Relaxed structures: R-3m RbHoSe2(10-11) on I-42d CuGaSe2(110)

4 cells of RbHoSe2(10-11) on 3 of CuGaSe2(110), with [01-1-1] along [1-10]; the film is strained by +2.5% and −4.2% in the plane and +0.7% along its normal. The learned potential PET-MAD placed the film on the substrate, for up to three pairs of terminations. DFT then relaxed up to 6 Å on each side of the interface, with the rest of the substrate held and the rest of the film rigid, and the same atoms of each slab alone.

The interface (36 Cu, 36 Ga, 24 Ho, 24 Rb and 120 Se atoms), relaxed in r2SCAN+rVV10:
240
Lattice="4.6083 6.4309 0 -15.7654 6.4309 0 0 0 60.48" pbc="T T F"
Se -3.401 2.473 7.329
Se -12.375 8.904 7.329
Se -5.584 8.904 7.329
Se -7.937 5.7 7.671
Se -1.146 5.7 7.671
Se -10.12 12.131 7.671
Ga -12.689 6.819 8.25
Ga -5.898 6.819 8.25
Ga 0.893 6.818 8.25
Cu -8.285 3.41 8.275
Cu -1.493 3.41 8.275
Cu -10.468 9.84 8.275
Cu -4.291 3.028 9.471
Cu -13.265 9.459 9.471
Cu -6.474 9.459 9.471
Se 0.098 2.422 9.684
Se -11.276 5.522 9.68
Se -4.485 5.522 9.68
Se 2.306 5.522 9.68
Ga -9.042 6.434 9.669
Ga -2.25 6.434 9.669
Ga 4.541 6.434 9.669
Se -8.877 8.853 9.684
Se -2.086 8.853 9.684
Se -3.354 2.401 11.615
Ga -7.858 3.226 11.639
Ga -1.067 3.226 11.639
Cu -12.377 6.423 11.625
Cu -5.586 6.423 11.625
Cu 1.205 6.423 11.625
Se -12.328 8.832 11.615
Se -5.537 8.832 11.615
Ga -10.041 9.657 11.639
Se -7.863 5.647 11.659
Se -1.071 5.647 11.659
Se -10.045 12.078 11.659
Cu 0 0 13.618
Se 0.021 2.399 13.633
Ga -4.487 3.215 13.618
Ga 2.304 3.215 13.618
Se -11.239 5.639 13.603
Se -4.448 5.639 13.603
Se 2.343 5.639 13.603
Cu -8.974 6.431 13.618
Cu -2.183 6.431 13.618
Se -8.953 8.83 13.633
Se -2.161 8.83 13.633
Ga -6.67 9.646 13.618
Se -3.356 2.424 15.611
Cu -7.883 3.215 15.596
Cu -1.091 3.215 15.596
Se -7.861 5.615 15.581
Se -1.07 5.615 15.581
Ga -12.37 6.431 15.596
Ga -5.579 6.431 15.596
Ga 1.213 6.431 15.596
Se -12.331 8.855 15.611
Se -5.539 8.855 15.611
Cu -10.066 9.646 15.596
Se -10.044 12.045 15.581
Ga 0 0 17.574
Se 0.039 2.424 17.558
Cu -4.487 3.215 17.574
Cu 2.304 3.215 17.574
Se -11.257 5.615 17.589
Se -4.466 5.615 17.589
Se 2.326 5.615 17.589
Ga -8.974 6.431 17.574
Ga -2.183 6.431 17.574
Se -8.935 8.855 17.558
Se -2.144 8.855 17.558
Cu -6.67 9.646 17.574
Se -3.374 2.399 19.536
Se -12.348 8.83 19.536
Se -5.557 8.83 19.536
Ga -7.883 3.215 19.552
Ga -1.091 3.215 19.552
Se -7.843 5.639 19.567
Se -1.052 5.639 19.567
Cu -12.37 6.431 19.552
Cu -5.579 6.431 19.552
Cu 1.213 6.431 19.552
Ga -10.066 9.646 19.552
Se -10.026 12.07 19.567
Cu 0 0 21.529
Se 0.021 2.399 21.545
Ga -4.487 3.215 21.529
Ga 2.304 3.215 21.529
Se -11.239 5.639 21.514
Se -4.448 5.639 21.514
Se 2.343 5.639 21.514
Cu -8.974 6.431 21.529
Cu -2.183 6.431 21.529
Se -8.953 8.83 21.545
Se -2.161 8.83 21.545
Ga -6.67 9.646 21.529
Se -3.356 2.424 23.523
Cu -7.883 3.215 23.507
Cu -1.091 3.215 23.507
Se -7.861 5.615 23.492
Se -1.07 5.615 23.492
Ga -12.37 6.431 23.507
Ga -5.579 6.431 23.507
Ga 1.213 6.431 23.507
Se -12.331 8.855 23.523
Se -5.539 8.855 23.523
Cu -10.066 9.646 23.507
Se -10.044 12.045 23.492
Ga 0.004 0.074 25.45
Se 0.079 2.477 25.444
Se -8.966 8.87 25.446
Cu -4.496 3.209 25.486
Se -11.274 5.638 25.548
Se -4.421 5.599 25.46
Se 2.366 5.595 25.506
Ga -8.987 6.442 25.459
Ga -2.124 6.409 25.527
Se -2.14 8.84 25.457
Cu -6.682 9.651 25.544
Cu -13.402 9.62 25.564
Se -3.25 2.274 27.294
Se -7.833 5.565 27.412
Se -5.526 8.6 27.387
Ga -10.214 9.712 27.379
Se -9.994 12.144 27.438
Ga -1.028 3.257 27.471
Se -1.001 5.66 27.536
Cu -5.494 6.107 27.535
Ga -3.294 9.533 27.476
Cu 1.327 6.316 27.563
Cu -12.205 6.436 27.681
Se -12.46 8.887 27.67
Ga -6.956 10.008 28.623
Ga -4.723 3.453 28.702
Cu -9.405 6.794 28.687
Cu -0.516 0.244 28.769
Se -9.004 9.032 29.329
Se -2.108 8.724 29.423
Se -0.082 2.495 29.529
Se -4.45 5.538 29.551
Cu -2.141 6.235 29.638
Ga 2.151 3.54 29.667
Se -11.124 5.588 29.703
Se 2.157 5.91 29.769
Rb -7.697 5.24 31.088
Rb -14.004 6.473 31.083
Se -1.236 5.439 31.732
Se -13.031 9.579 32.009
Se -5.155 6.961 32.276
Se -9.063 8.108 32.408
Ho 1.275 5.74 32.9
Ho -2.629 7.385 33.175
Ho -10.514 10.186 33.333
Ho -6.611 8.921 33.361
Se 3.941 6.299 33.827
Se 0.04 8.087 33.975
Se -8.031 11.335 34.018
Se -3.934 9.832 34.071
Rb -1.736 3.169 34.209
Rb -5.678 4.767 34.72
Rb -13.78 7.96 34.829
Rb -9.794 6.327 34.916
Se 0.941 4.686 35.538
Se -2.945 6.274 35.684
Se -6.935 7.88 35.842
Se -10.943 9.435 35.853
Ho 3.496 5.456 36.604
Ho -0.37 7.047 36.594
Ho -4.303 8.657 36.649
Ho -8.279 10.264 36.697
Se -2.417 1.335 37.597
Se -6.358 2.943 37.597
Se -10.3 4.551 37.597
Se -14.241 6.159 37.597
Rb 0.359 2.84 38.428
Rb -3.583 4.448 38.428
Rb -7.524 6.056 38.428
Rb -11.465 7.663 38.428
Se -0.808 5.955 39.259
Se -4.75 7.563 39.259
Se -8.691 9.171 39.259
Se -12.632 10.778 39.259
Ho 1.766 6.707 40.228
Ho -2.175 8.314 40.228
Ho -6.117 9.922 40.228
Ho -10.058 11.53 40.228
Se -0.266 1.026 41.199
Se -4.207 2.633 41.199
Se -8.149 4.241 41.199
Se -12.09 5.849 41.199
Rb -1.432 4.138 42.029
Rb -5.373 5.746 42.029
Rb -9.314 7.354 42.029
Rb -13.256 8.961 42.029
Se 1.343 5.645 42.861
Se -2.599 7.253 42.861
Se -6.54 8.861 42.861
Se -10.482 10.469 42.861
Ho 3.917 6.397 43.83
Ho -0.024 8.005 43.83
Ho -3.966 9.612 43.83
Ho -7.907 11.22 43.83
Se -2.057 2.324 44.8
Se -5.998 3.931 44.8
Se -9.939 5.539 44.8
Se -13.881 7.147 44.8
Rb 0.719 3.828 45.63
Rb -3.222 5.436 45.63
Rb -7.164 7.044 45.63
Rb -11.105 8.652 45.63
Se 3.493 5.336 46.462
Se -0.448 6.943 46.462
Se -4.389 8.551 46.462
Se -8.331 10.159 46.462
Ho -6.407 2.851 47.449
Ho -14.29 6.066 47.449
Ho -2.477 1.228 47.458
Ho -10.36 4.444 47.458
Se 0.143 2.082 48.323
Se -3.782 3.67 48.339
Se -7.74 5.298 48.323
Se -11.665 6.886 48.339
Rb -1.05 5.195 49.434
Rb -4.913 6.784 49.364
Rb -8.932 8.411 49.434
Rb -12.796 10 49.364
Se -2.132 8.304 50.116
Se -10.015 11.519 50.116
Se 1.771 6.652 50.159
Se -6.111 9.868 50.159
Ho -0.173 1.128 50.886
Ho -4.134 2.798 50.939
Ho -8.056 4.344 50.886
Ho -12.017 6.013 50.939
Se -5.595 4.869 52.081
Se -13.477 8.084 52.081
Se -1.644 3.14 52.15
Se -9.527 6.355 52.15
Rb 1.182 4.626 53.107
Rb -6.7 7.841 53.107

The strained slab of R-3m RbHoSe2(10-11) alone (24 Ho, 24 Rb and 48 Se atoms), relaxed in r2SCAN+rVV10:
96
Lattice="4.6083 6.4309 0 -15.7654 6.4309 0 0 0 35.84" pbc="T T F"
Rb -0.081 2.14 6.88
Rb -7.962 5.352 6.883
Se -1.19 5.106 7.923
Se -5.146 6.815 7.87
Se -9.074 8.319 7.924
Se -13.03 10.031 7.87
Ho 1.266 5.604 9.126
Ho -2.655 7.157 9.084
Ho -6.618 8.818 9.126
Ho -10.538 10.372 9.083
Se 3.925 6.498 9.83
Se -3.959 9.714 9.83
Se -0.052 8.058 9.878
Se -7.934 11.272 9.877
Rb -5.736 4.74 10.544
Rb -13.616 7.953 10.541
Rb -1.878 3.162 10.613
Rb -9.761 6.376 10.615
Se -3.011 6.28 11.646
Se -10.895 9.495 11.646
Se 0.949 4.652 11.657
Se -6.934 7.867 11.658
Ho 3.559 5.487 12.533
Ho -0.39 7.082 12.538
Ho -4.324 8.703 12.534
Ho -8.274 10.297 12.537
Se -2.41 1.379 13.498
Se -6.352 2.987 13.498
Se -10.293 4.594 13.498
Se -14.234 6.202 13.498
Rb 0.366 2.884 14.328
Rb -3.576 4.492 14.328
Rb -7.517 6.099 14.328
Rb -11.458 7.707 14.328
Se 3.14 4.391 15.16
Se -0.802 5.999 15.16
Se -4.743 7.606 15.16
Se -8.684 9.214 15.16
Ho 1.773 6.75 16.129
Ho -2.168 8.358 16.129
Ho -6.11 9.966 16.129
Ho -10.051 11.573 16.129
Se -0.259 1.069 17.099
Se -4.201 2.677 17.099
Se -8.142 4.285 17.099
Se -12.083 5.892 17.099
Rb -1.425 4.182 17.929
Rb -5.366 5.789 17.929
Rb -9.308 7.397 17.929
Rb -13.249 9.005 17.929
Se 1.349 5.689 18.761
Se -2.592 7.297 18.761
Se -6.534 8.904 18.761
Se -10.475 10.512 18.761
Ho 3.924 6.44 19.73
Ho -0.017 8.048 19.73
Ho -3.959 9.656 19.73
Ho -7.9 11.264 19.73
Se -2.05 2.367 20.7
Se -5.991 3.975 20.7
Se -9.933 5.583 20.7
Se -13.874 7.19 20.7
Rb 0.726 3.872 21.53
Rb -3.215 5.48 21.53
Rb -7.157 7.087 21.53
Rb -11.098 8.695 21.53
Se 3.5 5.379 22.362
Se -0.441 6.987 22.362
Se -4.383 8.595 22.362
Se -8.324 10.202 22.362
Ho -6.401 2.895 23.349
Ho -14.283 6.11 23.349
Ho -2.47 1.272 23.359
Ho -10.353 4.487 23.359
Se 0.149 2.126 24.223
Se -3.775 3.714 24.239
Se -7.733 5.341 24.223
Se -11.658 6.929 24.239
Rb -1.043 5.239 25.334
Rb -4.906 6.828 25.264
Rb -8.925 8.454 25.334
Rb -12.789 10.043 25.264
Se -2.126 8.348 26.016
Se -10.008 11.563 26.016
Se 1.778 6.696 26.059
Se -6.105 9.911 26.059
Ho -0.167 1.172 26.787
Ho -4.127 2.841 26.839
Ho -8.049 4.387 26.787
Ho -12.01 6.057 26.839
Se -5.588 4.912 27.981
Se -13.471 8.128 27.981
Se -1.637 3.183 28.051
Se -9.52 6.399 28.051
Rb 1.189 4.669 29.007
Rb -6.694 7.885 29.007
